Relaxed structures from a DFT study of an adlayer of cod on Cu(111)

They can include metastable forms and reference structures, such as a clean host or a free molecule. Learned potentials proposed many of the starting structures, and made any amorphous part.

A slab (C16Cu100H24), relaxed in rev-vdW-DF2 with the first 50 atoms held:
140
Lattice="12.7551 0 0 -6.3776 11.0463 0 0 0 25" pbc="T T F"
Cu 1.275 0.736 6
Cu 3.826 0.736 6
Cu 6.378 0.736 6
Cu 8.929 0.736 6
Cu 11.48 0.736 6
Cu 0 2.946 6
Cu 2.551 2.946 6
Cu 5.102 2.946 6
Cu 7.653 2.946 6
Cu 10.204 2.946 6
Cu -1.276 5.155 6
Cu 1.275 5.155 6
Cu 3.826 5.155 6
Cu 6.378 5.155 6
Cu 8.929 5.155 6
Cu -2.551 7.364 6
Cu 0 7.364 6
Cu 2.551 7.364 6
Cu 5.102 7.364 6
Cu 7.653 7.364 6
Cu -3.827 9.573 6
Cu -1.276 9.573 6
Cu 1.275 9.573 6
Cu 3.826 9.573 6
Cu 6.378 9.573 6
Cu 0 0 8.083
Cu 2.551 0 8.083
Cu 5.102 0 8.083
Cu 7.653 0 8.083
Cu 10.204 0 8.083
Cu -1.276 2.209 8.083
Cu 1.276 2.209 8.083
Cu 3.826 2.209 8.083
Cu 6.378 2.209 8.083
Cu 8.929 2.209 8.083
Cu -2.551 4.418 8.083
Cu 0 4.418 8.083
Cu 2.551 4.418 8.083
Cu 5.102 4.418 8.083
Cu 7.653 4.418 8.083
Cu -3.827 6.628 8.083
Cu -1.276 6.628 8.083
Cu 1.275 6.628 8.083
Cu 3.826 6.628 8.083
Cu 6.378 6.628 8.083
Cu -5.102 8.837 8.083
Cu -2.551 8.837 8.083
Cu 0 8.837 8.083
Cu 2.551 8.837 8.083
Cu 5.102 8.837 8.083
Cu 7.651 1.477 10.149
Cu 10.2 1.478 10.147
Cu 1.272 3.682 10.147
Cu 3.824 3.683 10.148
Cu 6.377 3.682 10.149
Cu 7.653 5.89 10.148
Cu -3.827 8.1 10.15
Cu -0.002 10.311 10.149
Cu 5.102 10.313 10.147
Cu -0.001 1.474 10.153
Cu 2.549 1.471 10.159
Cu 5.098 1.473 10.152
Cu -1.279 3.683 10.152
Cu 8.926 3.684 10.154
Cu -2.554 5.89 10.152
Cu -0.004 5.891 10.152
Cu 2.547 5.893 10.157
Cu 5.1 5.893 10.152
Cu -1.278 8.098 10.15
Cu 1.273 8.1 10.157
Cu 3.823 8.1 10.156
Cu 6.376 8.101 10.15
Cu -5.103 10.312 10.155
Cu -2.553 10.313 10.15
Cu 2.548 10.312 10.15
Cu 1.265 0.739 12.224
Cu 3.822 0.735 12.223
Cu 6.377 0.741 12.208
Cu 8.924 0.745 12.214
Cu 11.466 0.746 12.204
Cu -0.008 2.949 12.218
Cu 7.646 2.949 12.219
Cu 10.197 2.95 12.22
Cu 2.542 2.951 12.209
Cu 5.098 2.951 12.208
Cu -1.284 5.154 12.223
Cu 1.262 5.151 12.211
Cu 3.824 5.153 12.208
Cu 6.377 5.156 12.213
Cu 8.923 5.156 12.22
Cu -2.556 7.362 12.219
Cu -0.009 7.358 12.218
Cu 2.547 7.366 12.225
Cu 5.101 7.369 12.216
Cu 7.65 7.361 12.211
Cu -3.826 9.569 12.205
Cu -1.277 9.569 12.202
Cu 1.27 9.58 12.208
Cu 3.827 9.584 12.205
Cu 6.37 9.575 12.205
H 4.529 1.092 14.639
H 6.323 9.644 14.632
H 1.177 9.672 14.625
H 3.974 5.227 14.674
H 2.483 2.312 14.883
H 1.587 5.184 14.878
H -4.396 8.422 14.9
H 3.563 9.705 14.853
H -0.216 0.856 15.05
H -0.065 7.775 15.042
H 5.211 7.123 15.091
H -1.691 9.88 15.073
C 3.75 0.671 15.295
C 3.494 5.983 15.316
C 1.648 8.921 15.282
C -5.663 10.065 15.3
C 0.912 7.829 15.543
C 0.607 0.334 15.555
C 4.225 7.079 15.575
C -2.521 10.405 15.564
C 3.015 9.325 15.743
C 2.76 1.694 15.763
C 2.121 5.585 15.766
C -4.674 9.044 15.776
C 1.468 1.2 16.439
H 3.277 2.396 16.447
C 1.235 6.654 16.43
C 3.886 8.266 16.441
H 2.921 10.208 16.404
H 2.209 4.72 16.451
H 7.567 8.343 16.462
C -3.384 9.545 16.451
H 0.883 2.09 16.72
H 0.288 6.165 16.709
H -2.799 8.657 16.74
H 4.826 8.761 16.732
H 1.71 0.689 17.38
H 1.692 6.983 17.373
H 3.41 7.95 17.379
H -3.628 10.061 17.389

A slab (C16Cu100H24), relaxed in rev-vdW-DF2 with the first 50 atoms held:
140
Lattice="12.7551 0 0 -6.3776 11.0463 0 0 0 25" pbc="T T F"
Cu 1.275 0.736 6
Cu 3.826 0.736 6
Cu 6.378 0.736 6
Cu 8.929 0.736 6
Cu 11.48 0.736 6
Cu 0 2.946 6
Cu 2.551 2.946 6
Cu 5.102 2.946 6
Cu 7.653 2.946 6
Cu 10.204 2.946 6
Cu -1.276 5.155 6
Cu 1.275 5.155 6
Cu 3.826 5.155 6
Cu 6.378 5.155 6
Cu 8.929 5.155 6
Cu -2.551 7.364 6
Cu 0 7.364 6
Cu 2.551 7.364 6
Cu 5.102 7.364 6
Cu 7.653 7.364 6
Cu -3.827 9.573 6
Cu -1.276 9.573 6
Cu 1.275 9.573 6
Cu 3.826 9.573 6
Cu 6.378 9.573 6
Cu 0 0 8.083
Cu 2.551 0 8.083
Cu 5.102 0 8.083
Cu 7.653 0 8.083
Cu 10.204 0 8.083
Cu -1.276 2.209 8.083
Cu 1.276 2.209 8.083
Cu 3.826 2.209 8.083
Cu 6.378 2.209 8.083
Cu 8.929 2.209 8.083
Cu -2.551 4.418 8.083
Cu 0 4.418 8.083
Cu 2.551 4.418 8.083
Cu 5.102 4.418 8.083
Cu 7.653 4.418 8.083
Cu -3.827 6.628 8.083
Cu -1.276 6.628 8.083
Cu 1.275 6.628 8.083
Cu 3.826 6.628 8.083
Cu 6.378 6.628 8.083
Cu -5.102 8.837 8.083
Cu -2.551 8.837 8.083
Cu 0 8.837 8.083
Cu 2.551 8.837 8.083
Cu 5.102 8.837 8.083
Cu 2.55 1.473 10.144
Cu 5.096 1.474 10.142
Cu -1.279 3.686 10.146
Cu 1.274 3.685 10.142
Cu 8.926 3.683 10.147
Cu -2.553 5.895 10.149
Cu -0.005 5.896 10.147
Cu -3.827 8.102 10.148
Cu 1.271 8.099 10.146
Cu 3.821 8.102 10.145
Cu 6.374 8.101 10.146
Cu -5.104 10.309 10.149
Cu -0.005 10.309 10.146
Cu -0.006 1.471 10.153
Cu 7.655 1.471 10.156
Cu 10.202 1.471 10.168
Cu 3.824 3.689 10.158
Cu 6.375 3.688 10.154
Cu 2.553 5.891 10.158
Cu 5.099 5.888 10.17
Cu 7.646 5.89 10.156
Cu -1.278 8.102 10.152
Cu -2.554 10.309 10.151
Cu 2.548 10.316 10.159
Cu 5.1 10.312 10.156
Cu 1.277 0.736 12.206
Cu 3.819 0.737 12.213
Cu 6.362 0.735 12.197
Cu 8.925 0.74 12.247
Cu 11.479 0.732 12.237
Cu 2.537 2.943 12.195
Cu 5.102 2.936 12.199
Cu 7.651 2.95 12.204
Cu -0.002 2.955 12.195
Cu 10.201 2.959 12.207
Cu -1.281 5.162 12.217
Cu 1.259 5.161 12.201
Cu 3.816 5.158 12.249
Cu 6.37 5.153 12.247
Cu 8.931 5.158 12.207
Cu -2.558 7.368 12.218
Cu -0.008 7.368 12.219
Cu 2.54 7.371 12.214
Cu 5.09 7.377 12.202
Cu 7.652 7.372 12.199
Cu -3.831 9.575 12.22
Cu -1.284 9.575 12.218
Cu 1.261 9.57 12.199
Cu 3.821 9.57 12.21
Cu 6.378 9.572 12.213
H 2.774 3.582 14.627
H 7.215 6.467 14.632
H 1.284 10.82 14.637
H -0.118 1.43 14.683
H 10.845 3.013 14.727
H 4.956 2.577 14.808
H 5.045 7.491 14.8
H 7.893 2.044 14.861
H 2.432 5.822 15.041
H 7.546 4.237 15.063
H 3.109 9.311 15.059
C 8.482 0.109 15.288
C 11.773 1.212 15.328
C 3.532 4.076 15.254
C 6.453 5.981 15.259
H 5.975 10.264 15.288
C 8.606 1.439 15.437
C 6.659 4.681 15.531
C 3.32 5.379 15.508
C 10.963 2.426 15.663
C 4.618 3.146 15.7
C 5.367 6.914 15.695
C 5.247 10.976 15.699
C 2.89 10.025 15.88
C 9.571 2.226 16.288
H -1.195 3.084 16.323
H 4.17 2.379 16.361
C 5.85 3.749 16.396
C 4.122 6.319 16.374
H 5.817 7.672 16.366
H 9.144 3.229 16.453
H 2.229 9.467 16.572
C 4.201 10.375 16.602
H 6.497 2.909 16.695
H 3.467 7.16 16.655
H 4.606 9.444 17.029
H 9.669 1.779 17.287
H 5.547 4.24 17.331
H 4.41 5.838 17.318
H 3.992 11.027 17.46

A slab (C16Cu100H24), relaxed in rev-vdW-DF2 with the first 50 atoms held:
140
Lattice="12.7551 0 0 -6.3776 11.0463 0 0 0 25" pbc="T T F"
Cu 1.275 0.736 6
Cu 3.826 0.736 6
Cu 6.378 0.736 6
Cu 8.929 0.736 6
Cu 11.48 0.736 6
Cu 0 2.946 6
Cu 2.551 2.946 6
Cu 5.102 2.946 6
Cu 7.653 2.946 6
Cu 10.204 2.946 6
Cu -1.276 5.155 6
Cu 1.275 5.155 6
Cu 3.826 5.155 6
Cu 6.378 5.155 6
Cu 8.929 5.155 6
Cu -2.551 7.364 6
Cu 0 7.364 6
Cu 2.551 7.364 6
Cu 5.102 7.364 6
Cu 7.653 7.364 6
Cu -3.827 9.573 6
Cu -1.276 9.573 6
Cu 1.275 9.573 6
Cu 3.826 9.573 6
Cu 6.378 9.573 6
Cu 0 0 8.083
Cu 2.551 0 8.083
Cu 5.102 0 8.083
Cu 7.653 0 8.083
Cu 10.204 0 8.083
Cu -1.276 2.209 8.083
Cu 1.276 2.209 8.083
Cu 3.826 2.209 8.083
Cu 6.378 2.209 8.083
Cu 8.929 2.209 8.083
Cu -2.551 4.418 8.083
Cu 0 4.418 8.083
Cu 2.551 4.418 8.083
Cu 5.102 4.418 8.083
Cu 7.653 4.418 8.083
Cu -3.827 6.628 8.083
Cu -1.276 6.628 8.083
Cu 1.275 6.628 8.083
Cu 3.826 6.628 8.083
Cu 6.378 6.628 8.083
Cu -5.102 8.837 8.083
Cu -2.551 8.837 8.083
Cu 0 8.837 8.083
Cu 2.551 8.837 8.083
Cu 5.102 8.837 8.083
Cu -0.001 1.475 10.147
Cu 7.65 1.475 10.147
Cu 10.202 1.476 10.146
Cu -1.281 3.685 10.149
Cu 1.273 3.68 10.149
Cu 3.822 3.681 10.147
Cu 6.378 3.683 10.147
Cu -0.006 5.892 10.149
Cu 5.101 5.892 10.147
Cu -3.827 8.1 10.149
Cu 6.379 8.102 10.146
Cu -5.103 10.312 10.15
Cu -0.005 10.31 10.149
Cu 2.55 1.473 10.157
Cu 5.097 1.473 10.155
Cu 8.927 3.684 10.151
Cu -2.554 5.892 10.153
Cu 2.547 5.895 10.153
Cu 7.653 5.893 10.15
Cu -1.28 8.101 10.151
Cu 1.275 8.097 10.156
Cu 3.821 8.102 10.165
Cu -2.553 10.312 10.157
Cu 2.552 10.308 10.157
Cu 5.097 10.308 10.156
Cu 1.266 0.739 12.209
Cu 3.824 0.736 12.227
Cu 6.377 0.739 12.204
Cu 8.922 0.745 12.203
Cu 11.474 0.746 12.204
Cu 10.197 2.949 12.219
Cu -0.012 2.952 12.209
Cu 2.546 2.953 12.216
Cu 5.099 2.958 12.205
Cu 7.649 2.95 12.215
Cu -1.285 5.157 12.22
Cu 1.259 5.15 12.204
Cu 3.822 5.154 12.198
Cu 6.378 5.157 12.211
Cu 8.923 5.157 12.219
Cu -2.558 7.364 12.222
Cu -0.011 7.362 12.217
Cu 2.542 7.36 12.235
Cu 5.11 7.366 12.198
Cu 7.651 7.365 12.218
Cu -3.834 9.568 12.212
Cu -1.284 9.568 12.216
Cu 1.262 9.572 12.205
Cu 3.825 9.573 12.239
Cu 6.377 9.575 12.209
H 1.012 0.969 14.647
H 3.598 5.378 14.616
H 3.49 10.665 14.64
H 6.251 0.775 14.662
H 5.097 2.862 14.843
H 5.601 6.691 14.818
H 1.482 9.346 14.785
H -4.213 9.93 14.92
H 2.025 2.998 15.034
H 1.513 6.266 15.027
H -1.152 9.807 15.114
H 5.564 9.768 15.077
C 5.364 0.821 15.315
C 1.899 0.945 15.302
C 3.574 6.276 15.256
C 3.499 9.759 15.264
C 2.477 2.134 15.541
C 2.354 6.781 15.507
C 4.713 9.251 15.539
C -1.595 10.689 15.595
C 5.026 2.216 15.745
C 4.937 6.705 15.707
C 2.129 9.327 15.689
C -4.144 10.615 15.791
H 1.701 10.108 16.347
C 3.662 2.457 16.416
H 5.828 2.586 16.413
H 5.349 5.92 16.371
C 1.972 7.957 16.371
C 5.077 8.07 16.402
H -4.947 10.281 16.477
C -2.784 10.403 16.477
H 0.909 7.849 16.642
H 3.608 3.526 16.68
H 6.133 8.177 16.698
H -2.734 9.346 16.786
H 2.524 7.949 17.32
H 4.502 8.072 17.339
H 3.613 1.91 17.367
H -2.739 10.989 17.405

A slab (C16Cu100H24), relaxed in rev-vdW-DF2 with the first 50 atoms held:
140
Lattice="12.7551 0 0 -6.3776 11.0463 0 0 0 25" pbc="T T F"
Cu 1.275 0.736 6
Cu 3.826 0.736 6
Cu 6.378 0.736 6
Cu 8.929 0.736 6
Cu 11.48 0.736 6
Cu 0 2.946 6
Cu 2.551 2.946 6
Cu 5.102 2.946 6
Cu 7.653 2.946 6
Cu 10.204 2.946 6
Cu -1.276 5.155 6
Cu 1.275 5.155 6
Cu 3.826 5.155 6
Cu 6.378 5.155 6
Cu 8.929 5.155 6
Cu -2.551 7.364 6
Cu 0 7.364 6
Cu 2.551 7.364 6
Cu 5.102 7.364 6
Cu 7.653 7.364 6
Cu -3.827 9.573 6
Cu -1.276 9.573 6
Cu 1.275 9.573 6
Cu 3.826 9.573 6
Cu 6.378 9.573 6
Cu 0 0 8.083
Cu 2.551 0 8.083
Cu 5.102 0 8.083
Cu 7.653 0 8.083
Cu 10.204 0 8.083
Cu -1.276 2.209 8.083
Cu 1.276 2.209 8.083
Cu 3.826 2.209 8.083
Cu 6.378 2.209 8.083
Cu 8.929 2.209 8.083
Cu -2.551 4.418 8.083
Cu 0 4.418 8.083
Cu 2.551 4.418 8.083
Cu 5.102 4.418 8.083
Cu 7.653 4.418 8.083
Cu -3.827 6.628 8.083
Cu -1.276 6.628 8.083
Cu 1.275 6.628 8.083
Cu 3.826 6.628 8.083
Cu 6.378 6.628 8.083
Cu -5.102 8.837 8.083
Cu -2.551 8.837 8.083
Cu 0 8.837 8.083
Cu 2.551 8.837 8.083
Cu 5.102 8.837 8.083
Cu 2.543 1.477 10.147
Cu 5.1 1.472 10.145
Cu 3.821 3.682 10.145
Cu 8.926 3.681 10.146
Cu -2.554 5.891 10.146
Cu -0.003 5.891 10.147
Cu 2.545 5.893 10.144
Cu -1.279 8.106 10.146
Cu 3.822 8.105 10.146
Cu -5.107 10.315 10.148
Cu -2.551 10.312 10.148
Cu 5.098 10.315 10.149
Cu -0.005 1.476 10.153
Cu 7.649 1.474 10.151
Cu 10.202 1.474 10.151
Cu -1.279 3.682 10.151
Cu 1.27 3.683 10.151
Cu 6.375 3.689 10.157
Cu 5.104 5.891 10.159
Cu 7.647 5.896 10.17
Cu -3.835 8.101 10.154
Cu 1.271 8.106 10.154
Cu 6.38 8.103 10.158
Cu -0.001 10.31 10.161
Cu 2.546 10.312 10.157
Cu 1.265 0.745 12.22
Cu 3.81 0.746 12.2
Cu 6.367 0.742 12.21
Cu 8.924 0.745 12.216
Cu 11.472 0.743 12.222
Cu 5.088 2.945 12.199
Cu 7.648 2.947 12.211
Cu 10.199 2.947 12.22
Cu -0.008 2.95 12.22
Cu 2.541 2.95 12.218
Cu 8.931 5.147 12.2
Cu -1.28 5.155 12.214
Cu 1.266 5.157 12.215
Cu 3.811 5.155 12.197
Cu 6.373 5.157 12.249
Cu -2.555 7.369 12.193
Cu -0.016 7.361 12.2
Cu 2.545 7.362 12.198
Cu 5.09 7.38 12.202
Cu 7.646 7.374 12.246
Cu -3.833 9.591 12.199
Cu -1.286 9.576 12.221
Cu 1.274 9.576 12.234
Cu 3.825 9.584 12.212
Cu 6.371 9.587 12.215
H 4.854 4.995 14.631
H -3.24 7.552 14.602
H 5.677 0.991 14.651
H 5.02 7.398 14.733
H 2.09 7.615 14.665
H 9.354 5.154 14.785
H -0.292 7.549 14.827
H 8.049 1.054 14.981
H -5.046 8.921 15.004
H -1.952 10.137 14.999
H 6.665 3.645 15.075
C 5.65 5.446 15.242
C -4.038 7.122 15.229
H 3.308 9.513 15.15
C 6.129 0.233 15.31
C 1.598 8.35 15.323
C 6.696 4.647 15.52
C 7.671 7.931 15.475
C -0.989 10.178 15.525
C 5.348 6.855 15.646
C 2.319 9.443 15.622
C 9.017 5.725 15.676
C 0.219 7.934 15.736
C 7.476 0.632 15.832
H -2.848 5.754 16.335
H 4.451 6.85 16.295
C 6.454 7.679 16.328
C 7.904 4.928 16.377
H 0.298 7.054 16.403
C -0.689 8.987 16.398
H 7.343 1.482 16.531
C 1.956 10.6 16.517
H -1.644 8.493 16.64
H 6.015 8.655 16.591
H 8.339 3.961 16.679
H 9.267 0.038 16.847
H 7.618 5.432 17.311
H 6.73 7.209 17.283
H -0.26 9.298 17.36
H 1.459 10.253 17.432

A slab (C16Cu100H24), relaxed in rev-vdW-DF2 with the first 50 atoms held:
140
Lattice="12.7551 0 0 -6.3776 11.0463 0 0 0 25" pbc="T T F"
Cu 1.275 0.736 6
Cu 3.826 0.736 6
Cu 6.378 0.736 6
Cu 8.929 0.736 6
Cu 11.48 0.736 6
Cu 0 2.946 6
Cu 2.551 2.946 6
Cu 5.102 2.946 6
Cu 7.653 2.946 6
Cu 10.204 2.946 6
Cu -1.276 5.155 6
Cu 1.275 5.155 6
Cu 3.826 5.155 6
Cu 6.378 5.155 6
Cu 8.929 5.155 6
Cu -2.551 7.364 6
Cu 0 7.364 6
Cu 2.551 7.364 6
Cu 5.102 7.364 6
Cu 7.653 7.364 6
Cu -3.827 9.573 6
Cu -1.276 9.573 6
Cu 1.275 9.573 6
Cu 3.826 9.573 6
Cu 6.378 9.573 6
Cu 0 0 8.083
Cu 2.551 0 8.083
Cu 5.102 0 8.083
Cu 7.653 0 8.083
Cu 10.204 0 8.083
Cu -1.276 2.209 8.083
Cu 1.276 2.209 8.083
Cu 3.826 2.209 8.083
Cu 6.378 2.209 8.083
Cu 8.929 2.209 8.083
Cu -2.551 4.418 8.083
Cu 0 4.418 8.083
Cu 2.551 4.418 8.083
Cu 5.102 4.418 8.083
Cu 7.653 4.418 8.083
Cu -3.827 6.628 8.083
Cu -1.276 6.628 8.083
Cu 1.275 6.628 8.083
Cu 3.826 6.628 8.083
Cu 6.378 6.628 8.083
Cu -5.102 8.837 8.083
Cu -2.551 8.837 8.083
Cu 0 8.837 8.083
Cu 2.551 8.837 8.083
Cu 5.102 8.837 8.083
Cu 5.097 1.474 10.147
Cu 10.204 1.474 10.145
Cu -1.276 3.682 10.142
Cu 3.822 3.683 10.145
Cu -2.551 5.891 10.142
Cu 5.098 5.893 10.144
Cu 7.651 5.895 10.146
Cu -3.83 8.105 10.148
Cu 6.375 8.104 10.15
Cu -0.003 10.311 10.143
Cu 2.549 10.31 10.14
Cu 5.103 10.311 10.147
Cu 0 1.475 10.151
Cu 2.548 1.474 10.153
Cu 7.649 1.485 10.167
Cu 1.274 3.685 10.152
Cu 6.384 3.677 10.172
Cu 8.913 3.676 10.171
Cu -0.001 5.897 10.158
Cu 2.546 5.894 10.154
Cu -1.276 8.103 10.154
Cu 1.271 8.1 10.161
Cu 3.821 8.101 10.152
Cu -5.105 10.313 10.152
Cu -2.556 10.311 10.151
Cu 1.27 0.74 12.22
Cu 3.816 0.739 12.221
Cu 6.36 0.731 12.199
Cu 8.932 0.731 12.192
Cu 11.479 0.738 12.213
Cu -0.002 2.948 12.217
Cu 2.542 2.95 12.22
Cu 5.082 2.944 12.202
Cu 10.21 2.949 12.194
Cu -1.281 5.151 12.202
Cu 1.269 5.155 12.219
Cu 3.824 5.154 12.204
Cu 6.369 5.175 12.195
Cu 8.927 5.167 12.198
Cu -2.564 7.366 12.199
Cu -0.009 7.373 12.23
Cu 2.545 7.366 12.222
Cu 5.097 7.372 12.21
Cu 7.648 7.375 12.215
Cu -3.833 9.578 12.216
Cu -1.283 9.584 12.21
Cu 1.271 9.589 12.2
Cu 3.827 9.582 12.204
Cu 6.373 9.578 12.219
Cu 7.644 2.941 12.314
H 6.491 5.24 14.534
H -2.109 7.253 14.641
H 3.144 7.562 14.616
H 9.82 3.511 14.844
H 1.78 9.529 14.75
H 7.711 1.331 14.865
H 10.006 1.771 14.916
H 5.944 2.803 14.919
H -0.743 5.296 14.915
H -1.301 9.376 14.988
C 7.975 2.38 15.059
C 6.933 3.241 15.109
H 8.962 5.233 15.117
H 2.32 5.468 15.111
C 9.438 2.611 15.35
C -1.214 7.325 15.279
C 2.252 7.535 15.263
C 6.884 4.703 15.429
C -0.754 8.569 15.494
C 1.79 6.311 15.571
C 1.78 8.899 15.666
C -0.741 5.995 15.779
C 8.182 5.384 15.88
H 8 6.471 15.898
H 6.101 4.853 16.197
C 0.405 9.023 16.345
H 2.547 9.361 16.318
H -1.504 5.592 16.473
C 0.636 5.929 16.462
H 0.254 10.088 16.587
C 9.776 2.674 16.847
H 0.788 4.889 16.793
H 10.879 2.66 16.951
H 9.438 1.738 17.331
C 8.616 4.948 17.257
H 0.417 8.498 17.31
H 0.623 6.535 17.378
C 9.246 3.829 17.645
H 8.329 5.637 18.059
H 9.425 3.726 18.722

A slab (C24Cu100H36), relaxed in rev-vdW-DF2 with the first 50 atoms held:
160
Lattice="12.7551 0 0 -6.3776 11.0463 0 0 0 25" pbc="T T F"
Cu 1.275 0.736 6
Cu 3.826 0.736 6
Cu 6.378 0.736 6
Cu 8.929 0.736 6
Cu 11.48 0.736 6
Cu 0 2.946 6
Cu 2.551 2.946 6
Cu 5.102 2.946 6
Cu 7.653 2.946 6
Cu 10.204 2.946 6
Cu -1.276 5.155 6
Cu 1.275 5.155 6
Cu 3.826 5.155 6
Cu 6.378 5.155 6
Cu 8.929 5.155 6
Cu -2.551 7.364 6
Cu 0 7.364 6
Cu 2.551 7.364 6
Cu 5.102 7.364 6
Cu 7.653 7.364 6
Cu -3.827 9.573 6
Cu -1.276 9.573 6
Cu 1.275 9.573 6
Cu 3.826 9.573 6
Cu 6.378 9.573 6
Cu 0 0 8.083
Cu 2.551 0 8.083
Cu 5.102 0 8.083
Cu 7.653 0 8.083
Cu 10.204 0 8.083
Cu -1.276 2.209 8.083
Cu 1.276 2.209 8.083
Cu 3.826 2.209 8.083
Cu 6.378 2.209 8.083
Cu 8.929 2.209 8.083
Cu -2.551 4.418 8.083
Cu 0 4.418 8.083
Cu 2.551 4.418 8.083
Cu 5.102 4.418 8.083
Cu 7.653 4.418 8.083
Cu -3.827 6.628 8.083
Cu -1.276 6.628 8.083
Cu 1.275 6.628 8.083
Cu 3.826 6.628 8.083
Cu 6.378 6.628 8.083
Cu -5.102 8.837 8.083
Cu -2.551 8.837 8.083
Cu 0 8.837 8.083
Cu 2.551 8.837 8.083
Cu 5.102 8.837 8.083
Cu -0.005 1.474 10.148
Cu 1.271 3.684 10.144
Cu 3.824 3.686 10.144
Cu 6.377 3.682 10.142
Cu -2.554 5.892 10.145
Cu -0.004 5.891 10.149
Cu 5.096 5.898 10.149
Cu 7.651 5.896 10.139
Cu -1.28 8.105 10.143
Cu -0.004 10.313 10.144
Cu 2.55 10.313 10.149
Cu 5.099 10.313 10.149
Cu 2.55 1.472 10.157
Cu 5.096 1.47 10.153
Cu 7.652 1.475 10.152
Cu 10.201 1.476 10.157
Cu -1.281 3.683 10.154
Cu 8.926 3.683 10.156
Cu 2.546 5.897 10.156
Cu -3.832 8.109 10.152
Cu 1.274 8.102 10.152
Cu 3.82 8.102 10.163
Cu 6.369 8.105 10.152
Cu -5.104 10.31 10.158
Cu -2.559 10.314 10.166
Cu 1.26 0.744 12.211
Cu 3.824 0.741 12.239
Cu 6.374 0.739 12.211
Cu 8.923 0.738 12.221
Cu 11.473 0.741 12.222
Cu -0.004 2.95 12.206
Cu 7.644 2.949 12.214
Cu 2.542 2.958 12.201
Cu 5.098 2.955 12.195
Cu 10.195 2.951 12.223
Cu -1.289 5.162 12.216
Cu 1.263 5.157 12.213
Cu 3.82 5.159 12.205
Cu 6.374 5.16 12.189
Cu 8.919 5.17 12.203
Cu -2.561 7.367 12.196
Cu -0.016 7.364 12.202
Cu 2.537 7.367 12.235
Cu 5.092 7.372 12.229
Cu 7.636 7.365 12.201
Cu -3.839 9.579 12.24
Cu -1.272 9.575 12.204
Cu 1.268 9.583 12.204
Cu 3.823 9.586 12.215
Cu 6.365 9.579 12.22
H 3.631 2.028 14.639
H 7.264 3.15 14.673
H 5.028 4.956 14.705
H -3.184 7.846 14.652
H 1.547 8.824 14.675
H -0.297 3.669 14.805
H 1.493 0.97 14.854
H 8.285 5.306 14.856
H -1.058 8.924 14.863
H 3.868 9.317 14.925
H 2.701 4.491 14.981
H 5.606 0.929 15.082
H 11.434 1.524 15.104
H -1.454 5.635 15.125
H 0.661 6.744 15.12
H 5.925 7.04 15.09
H -5.161 8.954 15.059
H 8.404 1.211 15.199
C 3.554 1.145 15.291
C -3.112 8.731 15.303
C 8.12 3.261 15.359
C 4.447 5.613 15.37
C 2.135 8.185 15.352
C -1.185 3.605 15.452
C 4.71 0.516 15.563
C 4.981 6.823 15.608
C 1.607 6.981 15.626
C -4.271 9.365 15.554
C 2.152 0.871 15.743
C 8.764 2.128 15.683
C -1.848 4.756 15.654
C 8.357 4.681 15.773
C 3.408 8.829 15.811
C -1.713 9.014 15.755
C 3.176 4.984 15.855
C 11.302 2.219 15.959
H 1.833 1.691 16.417
H 7.509 5.016 16.401
H -1.381 8.195 16.423
C -1.422 10.361 16.439
C -4.522 10.57 16.424
H 3.43 4.152 16.542
C 9.679 5.019 16.487
C 2.131 5.893 16.527
C 4.465 7.936 16.484
H 3.157 9.665 16.494
C 9.936 1.942 16.612
H -0.653 1.943 16.674
H -3.107 6.093 16.73
H -0.357 10.357 16.724
H -5.589 10.574 16.703
H 1.28 5.257 16.822
H 5.318 8.581 16.756
H 9.943 0.893 16.952
H 4.073 7.544 17.433
H -1.985 10.433 17.381
H -3.966 10.499 17.369
H 9.827 2.548 17.521
H 9.729 4.495 17.451
H 2.539 6.309 17.458
